Relaxed point defects in AlSiSnLiN4 (I-4)

Each is one defect in a periodic cell, named by the atoms that it adds and removes. Nearby atoms may have rearranged, and its site needn't be the most stable one. Unless it was free, the lattice is the bulk crystal's, which may come from another functional.

One N vacancy (Al10Li10N39Si10Sn10, charge -3), loosely relaxed in r2SCAN:
79
Lattice="-4.6123 0 8.3948 -9.2245 4.6123 0 -6.9184 -6.9184 -4.1974" pbc="T T T"
N -7.805 -5.719 -3.09
N -10.544 -3.584 -3.038
Li -9.226 -2.272 -2.153
Si -11.495 -4.652 -2.079
Si -6.866 -4.623 -2.11
Li -13.734 -2.313 -2.087
Si -11.484 -0.005 -2.077
N -10.352 -0.949 -1.183
N -5.817 -0.898 -1.165
N -10.392 -5.594 -1.09
N -12.588 -3.757 -1.135
N -7.962 -3.693 -1.13
N -15.026 -0.942 -1.093
N -7.968 0.934 -1.107
N -12.649 0.797 -0.979
Sn -6.949 -2.233 -0.08
Al -9.234 -0.007 -0.054
Sn -11.535 2.275 -0.065
Al -9.17 -4.627 -0.013
Sn -16.098 -2.34 -0.027
Al -4.594 -0.004 -0.043
Sn -6.886 2.292 0.009
Sn -11.588 -2.243 0.093
Al -13.929 -0.032 0.169
N -14.787 -3.512 0.994
N -5.6 -3.22 1.041
N -10.049 -3.442 1.076
N -17.442 -1.24 1.109
N -8.289 -1.192 1.076
N -3.655 -1.199 1.052
N -10.155 1.223 1.055
N -5.505 1.187 1.076
N -8.277 3.382 1.085
N -13.771 -0.948 1.754
Li -16.036 0.093 2.041
Li -11.499 -4.574 2.059
Si -18.4 -2.313 2.113
Si -9.193 -2.327 2.062
Si -4.614 -2.249 2.091
Li -11.714 -0.073 2.098
Li -6.905 -0.011 2.079
Li -2.279 -0.032 2.073
Si -9.226 2.291 2.066
Si -14.15 -2.5 2.304
N -8.138 1.34 3.044
N -10.27 -5.985 3.096
N -17.348 -3.251 3.124
N -12.739 -3.289 3.096
N -8.095 -3.203 3.113
N -10.294 -1.399 3.063
N -5.701 -1.326 3.117
N -12.776 1.457 3.103
N -10.301 3.229 3.07
Sn -14.01 -0.108 4.024
Al -15.966 -2.366 4.148
Al -6.886 2.268 4.127
Sn -13.813 -4.625 4.225
Sn -9.149 -4.619 4.187
Al -20.72 -2.304 4.19
Al -11.529 -2.315 4.159
Al -6.899 -2.279 4.249
Sn -9.242 -0.002 4.159
Sn -4.579 -0.007 4.222
Al -11.541 2.31 4.165
N -16.998 -1.102 5.247
N -12.41 -1.059 5.209
N -10.564 -3.543 5.263
N -7.874 -1.045 5.302
N -10.582 1.12 5.257
N -5.97 1.081 5.279
N -12.42 3.535 5.308
N -15.285 1.255 5.476
Si -11.536 0.019 6.222
Li -9.218 -2.343 6.306
Si -6.911 0.023 6.292
Li -13.812 2.288 6.292
Li -9.205 2.315 6.289
N -5.827 -0.886 7.308
N -7.988 0.949 7.293

One N vacancy (Al10Li10N39Si10Sn10, charge +2, atomic moments summing to 0.6 μB), relaxed in r2SCAN:
79
Lattice="-4.6123 0 8.3948 -9.2245 4.6123 0 -6.9184 -6.9184 -4.1974" pbc="T T T"
N -7.842 -5.697 -3.106
N -10.574 -3.543 -3.066
Si -11.527 -4.655 -2.072
Si -6.919 -4.605 -2.101
Li -13.893 -2.309 -2.074
Li -9.187 -2.303 -2.105
Si -11.521 0.014 -2.104
N -10.436 -5.557 -1.073
N -12.615 -3.678 -1.111
N -8 -3.688 -1.085
N -15.051 -0.926 -1.105
N -10.426 -0.919 -1.125
N -5.841 -0.935 -1.106
N -12.6 0.937 -1.107
N -8.014 0.928 -1.108
Sn -11.46 -2.32 -0.07
Al -9.215 -4.62 0.011
Sn -16.159 -2.288 -0.034
Sn -6.916 -2.298 -0.004
Al -13.834 0.018 -0.029
Al -9.221 0.006 0.001
Al -4.615 -0.013 -0.01
Sn -11.522 2.315 -0.001
Sn -6.949 2.263 0.016
N -14.779 -3.38 1.096
N -10.162 -3.395 1.103
N -5.54 -3.41 1.109
N -17.476 -1.213 1.136
N -12.87 -1.215 1.058
N -8.298 -1.22 1.09
N -3.683 -1.225 1.083
N -10.153 1.225 1.089
N -5.535 1.214 1.095
N -8.291 3.393 1.099
Si -13.631 -2.451 1.914
Li -16.258 0.157 2.016
Li -11.494 -4.659 2.083
Si -18.438 -2.305 2.111
Si -9.234 -2.288 2.097
Si -4.604 -2.301 2.098
Li -11.504 0.017 2.096
Li -6.916 -0.013 2.102
Li -2.313 -0.017 2.098
Si -9.227 2.305 2.096
N -10.297 -5.99 3.107
N -17.363 -3.254 3.124
N -8.155 -3.22 3.101
N -10.319 -1.365 3.098
N -5.686 -1.374 3.1
N -12.735 1.385 3.094
N -8.145 1.375 3.099
N -10.306 3.24 3.101
N -12.801 -3.195 3.163
Sn -13.853 -4.659 4.214
Sn -9.247 -4.588 4.183
Al -11.508 -2.278 4.22
Al -6.924 -2.288 4.178
Sn -13.81 0.008 4.172
Sn -9.225 0.002 4.2
Sn -4.607 -0.016 4.214
Al -11.517 2.307 4.206
Al -6.912 2.272 4.169
Al -16.354 -2.472 4.425
N -15.214 1.072 5.249
N -10.604 -3.518 5.293
N -17.083 -1.058 5.285
N -12.469 -1.085 5.291
N -7.844 -1.079 5.286
N -10.596 1.087 5.298
N -5.981 1.098 5.298
N -12.438 3.532 5.301
Li -9.214 -2.295 6.291
Si -11.531 0.009 6.294
Si -6.915 -0.001 6.29
Li -13.818 2.316 6.287
Li -9.231 2.289 6.303
N -5.827 -0.933 7.285
N -8.009 0.929 7.29
Al -13.832 4.604 8.389

One N vacancy (Al10Li10N39Si10Sn10, charge -2, atomic moments summing to 0.7 μB), loosely relaxed in r2SCAN:
79
Lattice="-4.6123 0 8.3948 -9.2245 4.6123 0 -6.9184 -6.9184 -4.1974" pbc="T T T"
N -7.791 -5.735 -3.075
N -10.556 -3.596 -3.05
Si -11.51 -4.658 -2.078
Si -6.858 -4.625 -2.097
Li -13.746 -2.316 -2.088
Li -9.228 -2.291 -2.148
Si -11.471 -0.025 -2.103
N -10.357 -0.959 -1.179
N -5.832 -0.903 -1.176
N -10.402 -5.592 -1.091
N -12.597 -3.756 -1.125
N -7.964 -3.695 -1.125
N -15.007 -0.931 -1.067
N -7.986 0.932 -1.116
N -12.608 0.822 -1.011
Sn -6.948 -2.237 -0.074
Al -4.607 -0.002 -0.053
Al -9.189 -4.619 -0.013
Sn -16.103 -2.326 -0.022
Al -9.235 -0.011 -0.048
Sn -11.531 2.285 -0.025
Sn -6.899 2.282 0.002
Sn -11.613 -2.239 0.072
Al -13.882 -0.021 0.173
N -14.772 -3.462 1.033
N -5.583 -3.223 1.039
N -10.091 -3.423 1.065
N -17.452 -1.23 1.11
N -8.294 -1.196 1.079
N -3.657 -1.181 1.051
N -10.151 1.216 1.072
N -5.517 1.187 1.071
N -8.272 3.376 1.089
N -13.698 -0.888 1.84
Li -16.071 0.112 2.01
Li -11.514 -4.581 2.07
Si -18.409 -2.312 2.109
Si -9.213 -2.322 2.056
Si -4.613 -2.227 2.084
Li -11.655 -0.038 2.115
Li -6.914 -0.002 2.083
Li -2.278 -0.028 2.088
Si -9.216 2.289 2.079
Si -14.127 -2.469 2.339
N -10.277 -5.99 3.097
N -17.359 -3.265 3.11
N -12.761 -3.296 3.125
N -8.112 -3.211 3.093
N -10.306 -1.398 3.068
N -5.704 -1.318 3.107
N -8.138 1.346 3.073
N -12.759 1.49 3.094
N -10.288 3.237 3.078
Sn -13.929 -0.061 3.987
Sn -13.808 -4.661 4.249
Sn -9.163 -4.621 4.179
Al -16.016 -2.402 4.158
Al -11.533 -2.321 4.167
Al -6.904 -2.285 4.208
Sn -9.237 -0.014 4.169
Sn -4.587 -0.002 4.223
Al -11.527 2.327 4.173
Al -6.892 2.279 4.158
N -16.994 -1.108 5.228
N -12.444 -1.051 5.194
N -10.564 -3.543 5.27
N -7.861 -1.071 5.299
N -10.587 1.111 5.254
N -5.975 1.078 5.292
N -15.235 1.164 5.343
N -12.427 3.538 5.304
Si -11.55 0.02 6.219
Li -9.216 -2.342 6.306
Si -6.909 0.005 6.293
Li -13.819 2.273 6.264
Li -9.207 2.303 6.282
N -5.824 -0.921 7.299
N -7.985 0.937 7.29
Al -13.801 4.597 8.387

One Al vacancy (Al9Li10N40Si10Sn10, charge -2, atomic moments summing to 0.7 μB), loosely relaxed in r2SCAN:
79
Lattice="-4.6123 0 8.3948 -9.2245 4.6123 0 -6.9184 -6.9184 -4.1974" pbc="T T T"
N -10.61 -3.524 -3.107
N -7.976 -5.639 -2.923
Si -11.528 -4.61 -2.101
Si -6.947 -4.591 -2.097
Li -13.865 -2.265 -2.144
Li -9.218 -2.32 -2.093
Si -11.541 0.002 -2.101
N -10.469 -5.53 -1.066
N -12.619 -3.681 -1.094
N -15.038 -0.886 -1.106
N -10.446 -0.928 -1.099
N -5.826 -0.924 -1.084
N -12.608 0.924 -1.08
N -7.999 0.928 -1.095
N -7.977 -3.616 -1.045
Sn -16.12 -2.305 -0.092
Al -9.202 -4.611 -0.007
Sn -11.533 -2.31 -0.005
Sn -6.903 -2.28 0.045
Al -13.832 0.01 0.003
Al -9.224 0.004 -0.003
Al -4.597 0.009 0.006
Sn -11.506 2.339 -0.011
Sn -6.922 2.334 -0.011
N -17.458 -1.239 1.024
N -14.77 -3.383 1.065
N -10.144 -3.371 1.079
N -5.524 -3.382 1.12
N -12.91 -1.224 1.096
N -8.293 -1.19 1.121
N -3.673 -1.218 1.105
N -10.154 1.218 1.085
N -5.533 1.222 1.088
N -8.141 3.301 1.262
Li -11.547 -4.657 2.126
Si -18.419 -2.272 2.076
Si -13.846 -2.319 2.091
Si -9.225 -2.302 2.103
Si -4.592 -2.297 2.116
Li -16.155 -0.011 2.087
Li -11.534 0.007 2.079
Li -6.905 0.016 2.12
Li -2.273 -0.011 2.092
Si -9.211 2.275 2.102
N -10.24 -5.872 2.935
N -17.349 -3.232 3.085
N -12.771 -3.244 3.097
N -8.144 -3.218 3.108
N -14.922 -1.38 3.096
N -10.341 -1.379 3.086
N -5.674 -1.372 3.125
N -8.147 1.334 3.128
N -12.741 1.367 3.111
N -10.301 3.194 3.099
Sn -13.791 -4.661 4.238
Sn -9.273 -4.65 4.17
Al -16.146 -2.31 4.2
Al -11.545 -2.324 4.188
Al -6.921 -2.305 4.199
Sn -13.84 -0.008 4.194
Sn -9.256 -0.019 4.194
Sn -4.6 0.011 4.249
Al -11.519 2.302 4.201
Al -6.927 2.298 4.189
N -10.605 -3.515 5.288
N -17.074 -1.077 5.284
N -12.458 -1.085 5.292
N -7.883 -1.086 5.266
N -15.213 1.071 5.28
N -10.604 1.078 5.301
N -6.016 1.081 5.284
N -12.425 3.527 5.279
Li -9.22 -2.321 6.293
Si -11.529 -0.002 6.306
Si -6.93 -0.018 6.289
Li -13.806 2.34 6.312
Li -9.209 2.313 6.296
N -5.908 -1.089 7.119
N -7.996 0.926 7.299

One Si vacancy (Al10Li10N40Si9Sn10, charge -4), loosely relaxed in r2SCAN:
79
Lattice="-4.6123 0 8.3948 -9.2245 4.6123 0 -6.9184 -6.9184 -4.1974" pbc="T T T"
N -8.003 -6.009 -3.129
N -10.637 -3.544 -3.118
Si -11.537 -4.615 -2.092
Li -13.801 -2.319 -2.121
Li -9.262 -2.288 -2.126
Si -11.535 0 -2.095
N -10.492 -5.564 -1.076
N -12.609 -3.692 -1.081
N -8.302 -3.549 -1.085
N -14.768 -1.063 -1.085
N -10.461 -0.921 -1.08
N -5.853 -0.911 -1.089
N -12.571 0.949 -1.066
N -8.013 0.928 -1.109
Sn -6.959 -2.453 -0.181
Sn -16.099 -2.163 -0.171
Al -13.855 -4.583 0.021
Al -9.26 -4.581 0.006
Sn -11.536 -2.307 0.038
Al -13.808 -0.037 0.007
Al -9.208 -0.035 0.015
Al -4.61 0.007 -0.023
Sn -11.502 2.349 -0.006
Sn -6.908 2.293 -0.019
Al -9.241 4.59 -0.005
N -14.788 -3.379 1.097
N -5.541 -3.397 1.07
N -17.531 -1.229 1.057
N -8.263 -1.239 1.083
N -3.701 -1.225 1.079
N -10.141 1.23 1.085
N -5.552 1.21 1.098
N -8.275 3.349 1.073
N -10.23 -3.411 1.186
N -12.855 -1.213 1.201
Si -18.433 -2.284 2.094
Si -13.849 -2.335 2.116
Si -9.208 -2.309 2.093
Si -4.638 -2.306 2.065
Li -16.19 0.001 2.075
Li -11.518 0.029 2.089
Li -6.923 -0.048 2.067
Li -2.334 -0.031 2.129
Si -9.21 2.302 2.103
Li -11.55 -4.61 2.179
N -10.314 -1.297 3.015
N -10.293 -6.008 3.125
N -8.147 -3.258 3.096
N -17.363 -3.242 3.094
N -14.94 -1.373 3.098
N -5.7 -1.386 3.108
N -12.758 1.408 3.092
N -8.127 1.368 3.107
N -10.285 3.215 3.114
N -12.784 -3.237 3.158
Al -16.15 -2.306 4.195
Al -11.502 -2.283 4.178
Al -6.949 -2.328 4.178
Sn -13.85 0.007 4.159
Sn -9.23 -0.02 4.19
Sn -4.635 -0.007 4.221
Al -11.511 2.323 4.194
Sn -13.714 -4.657 4.382
Sn -9.354 -4.568 4.352
N -10.456 -3.232 5.262
N -17.055 -1.069 5.275
N -7.828 -1.065 5.271
N -12.473 -1.036 5.253
N -15.211 1.083 5.283
N -10.6 1.093 5.291
N -5.991 1.105 5.302
N -12.455 3.527 5.294
Li -9.202 -2.281 6.317
Si -11.532 -0.003 6.286
Si -6.925 0.02 6.305
Li -13.832 2.284 6.264
Li -9.178 2.336 6.293
N -5.802 -0.986 7.192
N -8.004 0.939 7.296

One Si vacancy (Al10Li10N40Si9Sn10, charge -3, atomic moments summing to 0.7 μB), loosely relaxed in r2SCAN:
79
Lattice="-4.6123 0 8.3948 -9.2245 4.6123 0 -6.9184 -6.9184 -4.1974" pbc="T T T"
N -7.997 -5.976 -3.115
N -10.635 -3.541 -3.114
Si -11.541 -4.617 -2.095
Li -13.795 -2.331 -2.13
Li -9.267 -2.279 -2.13
Si -11.528 0.004 -2.093
N -10.488 -5.564 -1.084
N -12.612 -3.691 -1.085
N -8.273 -3.537 -1.094
N -14.785 -1.071 -1.09
N -10.458 -0.923 -1.082
N -5.85 -0.909 -1.093
N -8.014 0.929 -1.105
N -12.573 0.95 -1.072
Sn -6.953 -2.417 -0.151
Sn -16.116 -2.194 -0.149
Al -13.853 -4.59 0.015
Al -9.252 -4.594 -0.013
Sn -11.533 -2.311 0.026
Al -13.811 -0.012 -0.002
Al -9.211 -0.031 0.014
Al -4.61 0.008 -0.019
Sn -11.503 2.34 0.001
Sn -6.91 2.295 -0.02
Al -9.231 4.595 0.008
N -14.789 -3.373 1.086
N -5.547 -3.393 1.069
N -17.527 -1.225 1.056
N -8.273 -1.242 1.09
N -3.701 -1.227 1.08
N -10.144 1.221 1.091
N -5.553 1.213 1.093
N -8.276 3.352 1.078
N -10.211 -3.413 1.16
N -12.868 -1.215 1.166
Si -18.436 -2.285 2.091
Si -13.848 -2.328 2.107
Si -9.212 -2.318 2.097
Si -4.637 -2.306 2.071
Li -16.186 0.002 2.079
Li -11.52 0.013 2.094
Li -6.923 -0.043 2.069
Li -2.339 -0.033 2.128
Si -9.211 2.297 2.1
Li -11.545 -4.611 2.159
N -10.294 -6.001 3.124
N -8.151 -3.259 3.108
N -17.364 -3.235 3.093
N -12.781 -3.24 3.147
N -14.935 -1.372 3.096
N -5.705 -1.385 3.105
N -10.316 -1.331 3.051
N -12.758 1.401 3.09
N -8.131 1.366 3.107
N -10.29 3.213 3.107
Al -16.146 -2.306 4.192
Al -11.528 -2.291 4.195
Al -6.944 -2.322 4.187
Sn -13.848 0.011 4.164
Sn -9.229 -0.014 4.196
Sn -4.636 -0.006 4.214
Al -11.517 2.319 4.193
Sn -9.32 -4.59 4.325
Sn -13.739 -4.65 4.357
N -10.446 -3.261 5.27
N -17.049 -1.073 5.281
N -7.832 -1.066 5.282
N -12.476 -1.041 5.262
N -15.209 1.087 5.286
N -10.601 1.093 5.291
N -5.991 1.102 5.3
N -12.457 3.531 5.29
Li -9.193 -2.273 6.328
Si -11.535 0.002 6.287
Si -6.921 0.02 6.309
Li -13.834 2.293 6.274
Li -9.182 2.34 6.291
N -5.806 -0.971 7.222
N -8 0.945 7.302

One interstitial N atom (Al10Li10N41Si10Sn10, charge +1, atomic moments summing to 1.5 μB), loosely relaxed in r2SCAN:
81
Lattice="-4.6123 0 8.3948 -9.2245 4.6123 0 -6.9184 -6.9184 -4.1974" pbc="T T T"
N -7.836 -5.719 -3.087
N -10.576 -3.586 -3.068
Si -11.515 -4.679 -2.087
Si -6.91 -4.626 -2.096
Li -13.851 -2.33 -2.092
Li -9.216 -2.334 -2.099
Si -11.531 -0.005 -2.074
N -10.434 -5.593 -1.083
N -12.601 -3.719 -1.126
N -7.993 -3.708 -1.085
N -10.444 -0.956 -1.106
N -5.802 -0.952 -1.095
N -15.048 -0.95 -1.101
N -12.627 0.897 -1.079
N -8.002 0.885 -1.122
Al -9.218 -4.651 -0.001
Sn -16.121 -2.328 -0.014
Sn -11.508 -2.35 -0.035
Sn -6.915 -2.306 -0.022
Al -13.842 -0.026 0.003
Al -9.232 -0.027 -0.004
Al -4.59 -0.023 0.002
Sn -6.94 2.235 0.022
Sn -11.534 2.296 -0.016
Al -9.215 4.599 0.011
N -14.752 -3.508 1
N -10.15 -3.42 1.09
N -5.526 -3.379 1.061
N -17.49 -1.253 1.113
N -12.924 -1.294 1.084
N -8.295 -1.242 1.082
N -3.667 -1.232 1.096
N -10.164 1.205 1.069
N -5.538 1.174 1.101
N -8.29 3.362 1.088
Li -7.076 -4.4 1.951
Si -13.745 -2.52 1.962
Li -11.504 -4.672 2.081
Si -18.438 -2.335 2.116
Si -9.239 -2.311 2.089
Si -4.603 -2.312 2.092
Li -6.916 -0.057 2.092
Li -11.554 -0.022 2.094
Li -2.29 -0.033 2.099
Si -9.226 2.274 2.076
N -15.004 -1.807 3.017
N -8.144 1.314 3.047
N -10.292 -6.008 3.111
N -17.401 -3.311 3.126
N -12.736 -3.305 3.095
N -8.167 -3.214 3.119
N -10.334 -1.383 3.078
N -5.692 -1.416 3.112
N -12.693 1.425 3.106
N -10.275 3.228 3.089
N -15.02 -0.535 3.163
Al -6.904 2.216 4.117
Sn -13.83 -4.665 4.214
Sn -9.22 -4.622 4.196
Al -11.532 -2.325 4.176
Al -6.934 -2.302 4.215
Sn -9.229 -0.026 4.176
Sn -4.601 -0.047 4.205
Al -11.468 2.335 4.196
Al -16.257 -2.473 4.31
Sn -13.668 0.303 4.489
N -10.604 -3.538 5.288
N -17.039 -1.087 5.275
N -12.447 -1.108 5.306
N -7.866 -1.088 5.297
N -10.592 1.064 5.284
N -5.979 1.052 5.27
N -12.446 3.503 5.307
N -15.227 1.187 5.431
Li -9.22 -2.33 6.298
Si -11.476 -0.03 6.312
Si -6.922 -0.006 6.29
Li -9.216 2.263 6.288
Li -13.841 2.394 6.405
N -5.844 -0.91 7.317
N -8.004 0.924 7.294

One interstitial N atom (Al10Li10N41Si10Sn10, charge +3), loosely relaxed in r2SCAN:
81
Lattice="-4.6123 0 8.3948 -9.2245 4.6123 0 -6.9184 -6.9184 -4.1974" pbc="T T T"
N -7.879 -5.683 -3.146
N -10.577 -3.567 -3.071
Si -6.93 -4.627 -2.152
Li -9.186 -2.324 -2.156
Si -11.527 -4.705 -2.093
Li -13.912 -2.41 -2.122
Si -11.476 0 -2.109
N -15.058 -0.999 -1.231
N -10.374 -0.949 -1.166
N -10.436 -5.588 -1.078
N -12.604 -3.726 -1.148
N -7.979 -3.738 -1.074
N -5.824 -0.98 -1.097
N -12.609 0.905 -1.127
N -8 0.893 -1.11
Al -13.689 -0.296 -0.253
Sn -11.361 -2.425 -0.139
Sn -6.984 -2.29 -0.064
Al -9.21 -4.674 0.009
Sn -16.15 -2.303 -0.044
Al -9.222 -0.011 -0.004
Al -4.626 -0.024 -0.007
Al -0.018 -0.015 -0.003
Sn -6.955 2.237 0.014
Sn -11.534 2.275 0.003
N -12.696 -1.331 0.915
N -10.102 -3.442 1.108
N -14.755 -3.338 1.068
N -17.517 -1.277 1.106
N -3.749 -1.297 1.07
N -8.28 -1.232 1.105
N -10.159 1.199 1.085
N -5.548 1.175 1.086
N -8.309 3.362 1.074
N -5.601 -3.378 1.396
N -14.779 -0.073 1.471
Si -13.68 -2.314 1.918
Li -11.526 -4.596 2.128
Si -18.453 -2.329 2.137
Si -9.226 -2.308 2.109
Li -11.48 -0.026 2.055
Li -6.905 -0.004 2.134
Li -2.307 -0.008 2.081
Si -9.233 2.288 2.091
Li -16.586 -0.071 2.248
Si -4.531 -2.183 2.295
N -14.58 -0.782 2.585
N -10.3 -5.991 3.124
N -17.368 -3.269 3.14
N -12.837 -3.128 3.14
N -10.308 -1.369 3.09
N -12.666 1.433 3.147
N -8.145 1.376 3.101
N -10.306 3.24 3.09
N -8.156 -3.215 3.152
N -5.674 -1.319 3.2
Sn -13.857 -4.62 4.15
Sn -9.276 -4.594 4.231
Al -11.525 -2.272 4.182
Al -6.931 -2.27 4.236
Sn -9.222 0.002 4.195
Al -6.921 2.299 4.185
Sn -4.602 0.044 4.318
Sn -13.719 0.162 4.333
Al -11.462 2.341 4.253
Al -16.391 -2.521 4.462
N -10.632 -3.502 5.285
N -17.047 -1.055 5.267
N -12.45 -1.089 5.301
N -7.867 -1.073 5.309
N -15.205 1.12 5.307
N -10.573 1.081 5.322
N -6.005 1.128 5.349
N -12.458 3.507 5.349
Li -9.222 -2.309 6.28
Si -11.497 -0.005 6.306
Si -6.943 0.002 6.314
Li -9.207 2.306 6.306
Li -13.84 2.34 6.359
N -5.867 -0.938 7.313
N -8.034 0.925 7.306

One interstitial N atom (Al10Li10N41Si10Sn10, charge -3), loosely relaxed in r2SCAN:
81
Lattice="-4.6123 0 8.3948 -9.2245 4.6123 0 -6.9184 -6.9184 -4.1974" pbc="T T T"
N -7.845 -5.724 -3.073
N -10.598 -3.553 -3.111
Si -11.572 -0.004 -2.165
Si -11.547 -4.625 -2.108
Si -6.931 -4.612 -2.069
Li -13.81 -2.27 -2.063
Li -9.236 -2.311 -2.11
N -12.747 0.956 -1.444
N -7.993 0.935 -1.151
N -10.463 -5.527 -1.084
N -12.617 -3.696 -1.107
N -8.056 -3.678 -1.123
N -15.041 -0.887 -1.07
N -10.478 -0.902 -1.106
N -5.852 -0.935 -1.084
Al -13.814 -4.624 0.019
Al -9.234 -4.614 0.001
Sn -16.103 -2.275 0.019
Sn -11.522 -2.32 -0.021
Sn -6.965 -2.309 0.019
Al -9.219 0.025 -0.03
Al -4.627 0.023 0.002
Sn -11.595 2.27 -0.005
Sn -6.967 2.332 -0.019
Al -13.733 0.127 0.084
N -12.966 -1.436 1.027
N -9.929 1.312 1.014
N -14.825 -3.474 1.126
N -10.157 -3.398 1.099
N -17.502 -1.189 1.106
N -8.349 -1.209 1.089
N -3.689 -1.013 1.139
N -12.607 1.069 1.134
N -5.582 1.264 1.056
N -8.235 3.483 1.134
N -5.782 -3.41 1.157
Si -4.433 -2.451 1.978
Li -11.507 -4.634 2.104
Si -13.845 -2.398 2.092
Si -9.241 -2.309 2.108
Si -18.443 -2.244 2.124
Li -16.192 0.009 2.138
Li -6.909 -0.014 2.068
Li -2.302 -0.016 2.117
Li -11.507 0.056 2.126
Si -9.166 2.343 2.098
N -5.696 -1.4 3.028
N -12.763 -3.295 3.128
N -17.369 -3.242 3.075
N -8.186 -3.23 3.139
N -14.902 -1.428 3.093
N -10.32 -1.382 3.122
N -8.096 1.39 3.109
N -10.266 3.234 3.146
N -10.286 -5.944 3.151
N -12.855 1.524 3.49
Sn -4.618 -0.069 4.127
Sn -13.835 -4.669 4.225
Al -16.131 -2.353 4.164
Al -20.75 -2.304 4.198
Al -11.556 -2.323 4.194
Al -6.887 -2.311 4.153
Sn -13.834 -0.027 4.203
Sn -9.2 0.016 4.169
Sn -9.208 -4.585 4.311
Al -11.492 2.346 4.304
N -17.048 -1.174 5.249
N -15.23 1.039 5.239
N -10.664 -3.525 5.296
N -12.457 -1.113 5.306
N -7.822 -1.059 5.252
N -10.546 1.068 5.323
N -5.945 1.081 5.288
N -12.44 3.611 5.333
Li -9.259 -2.263 6.24
Li -13.841 2.286 6.21
Si -11.514 -0.014 6.284
Si -6.892 -0.001 6.283
Li -9.23 2.277 6.308
N -5.822 -0.933 7.289
N -8.001 0.934 7.267

One interstitial N atom (Al10Li10N41Si10Sn10, charge +2, atomic moments summing to 0.7 μB), relaxed in r2SCAN:
81
Lattice="-4.6123 0 8.3948 -9.2245 4.6123 0 -6.9184 -6.9184 -4.1974" pbc="T T T"
N -7.835 -5.721 -3.084
N -10.581 -3.577 -3.081
Si -11.526 -4.677 -2.09
Si -6.91 -4.624 -2.095
Li -13.862 -2.332 -2.093
Li -9.211 -2.337 -2.098
Si -11.541 -0.016 -2.075
N -10.436 -5.59 -1.094
N -12.611 -3.714 -1.13
N -7.994 -3.712 -1.079
N -10.439 -0.956 -1.119
N -5.8 -0.97 -1.082
N -15.041 -0.948 -1.107
N -12.625 0.9 -1.084
N -8.007 0.878 -1.142
Sn -11.492 -2.355 -0.053
Al -9.225 -4.654 -0.006
Sn -16.125 -2.319 -0.035
Sn -6.917 -2.32 -0.009
Al -13.834 -0.032 -0.005
Al -9.233 -0.033 -0.006
Al -4.592 -0.032 0.009
Sn -6.945 2.234 0.009
Sn -11.533 2.29 -0.01
Al -9.218 4.598 0.01
N -14.765 -3.485 1.026
N -10.154 -3.425 1.092
N -5.527 -3.416 1.098
N -17.491 -1.256 1.111
N -12.906 -1.292 1.075
N -8.296 -1.245 1.084
N -3.674 -1.25 1.099
N -10.159 1.2 1.071
N -5.542 1.177 1.093
N -8.287 3.36 1.081
Li -7.161 -4.4 1.924
Si -13.695 -2.533 1.935
Li -11.504 -4.678 2.084
Si -18.446 -2.334 2.111
Si -9.245 -2.312 2.089
Si -4.599 -2.316 2.106
Li -6.913 -0.054 2.091
Li -11.54 -0.025 2.095
Li -2.292 -0.036 2.098
Si -9.218 2.272 2.073
N -14.985 -1.727 3.022
N -10.297 -6.011 3.108
N -17.395 -3.307 3.111
N -12.763 -3.285 3.13
N -8.173 -3.225 3.117
N -10.334 -1.385 3.081
N -5.689 -1.42 3.116
N -14.963 -0.517 3.1
N -8.141 1.32 3.054
N -12.68 1.425 3.113
N -10.269 3.231 3.081
Al -6.908 2.221 4.124
Sn -13.835 -4.686 4.224
Sn -9.241 -4.617 4.196
Al -11.522 -2.32 4.186
Al -6.947 -2.296 4.2
Sn -9.224 -0.028 4.171
Sn -4.607 -0.036 4.202
Al -11.446 2.345 4.2
Al -16.307 -2.485 4.337
Sn -13.593 0.37 4.569
N -10.607 -3.533 5.293
N -17.053 -1.083 5.27
N -12.443 -1.121 5.316
N -7.864 -1.089 5.296
N -10.59 1.057 5.288
N -5.984 1.061 5.279
N -12.449 3.503 5.299
N -15.243 1.162 5.395
Li -9.215 -2.33 6.296
Si -11.459 -0.042 6.321
Si -6.924 -0.01 6.292
Li -9.218 2.254 6.295
Li -13.837 2.421 6.418
N -5.848 -0.919 7.317
N -8.01 0.915 7.298
